Relaxed point defects in ScC (Pnma)

Each is one defect in a periodic cell, named by the atoms that it adds and removes. Nearby atoms may have rearranged, and its site needn't be the most stable one. Unless it was free, the lattice is the bulk crystal's, which may come from another functional.

Sb in place of one C atom (C31SbSc32), relaxed in r2SCAN:
64
Lattice="0 9.4299 0 -6.0024 -4.715 -7.0264 -6.0024 4.715 7.0264" pbc="T T T"
Sc -5.616 -3.547 -6.054
Sc -5.567 1.184 -6.001
C -4.501 -1.914 -4.372
C -4.504 -0.367 -4.385
C -4.508 2.738 -4.413
C -4.496 4.315 -4.414
Sc -6.658 -1.138 -4.211
Sc -6.636 3.523 -4.209
Sc -5.445 5.985 -3.045
Sc -5.366 1.189 -2.801
C -7.533 0.394 -2.676
C -7.545 1.942 -2.651
Sc -3.285 3.412 -2.665
C -7.54 5.105 -2.68
C -7.539 6.681 -2.666
Sc -9.389 -1.199 -2.49
Sc -3.391 -1.165 -2.511
Sc -9.428 3.525 -2.511
Sc -6.66 3.366 -1.032
Sc -6.402 8.27 -1.006
C -10.521 0.374 -0.852
C -10.519 1.958 -0.858
Sb -4.562 4.936 -0.873
C -4.492 7.034 -0.946
C -4.517 0.457 -0.839
C -4.498 2.033 -0.846
C -10.495 5.101 -0.843
C -10.493 6.667 -0.844
Sc -8.411 1.132 -0.68
Sc -2.356 1.183 -0.718
Sc -8.338 5.88 -0.692
Sc -2.162 5.97 -0.682
Sc -9.678 3.528 0.678
Sc -9.635 8.239 0.683
Sc -3.632 8.285 0.708
C -1.475 7.505 0.839
C -7.552 2.718 0.899
C -1.407 2.74 0.858
Sc -3.516 3.383 0.908
C -7.561 4.293 0.893
C -1.443 4.33 0.855
C -7.49 7.468 0.867
C -7.505 9.039 0.867
C -1.472 9.061 0.859
Sc -5.621 1.182 1.015
Sc -5.708 6.005 1.214
Sc -8.617 5.843 2.483
Sc -2.627 5.88 2.487
Sc -8.618 10.613 2.517
Sc -2.585 10.553 2.518
C -4.512 2.73 2.742
C -4.496 4.318 2.722
C -4.51 7.463 2.654
C -4.492 9.04 2.679
Sc -6.639 3.519 2.828
Sc -6.636 8.282 2.83
Sc -5.352 5.882 4.23
Sc -5.334 10.607 4.222
C -7.499 6.657 4.329
C -7.469 9.83 4.35
C -7.476 11.401 4.347
C -7.485 5.091 4.363
Sc -6.382 8.251 6.018
Sc -6.364 13.001 6.005
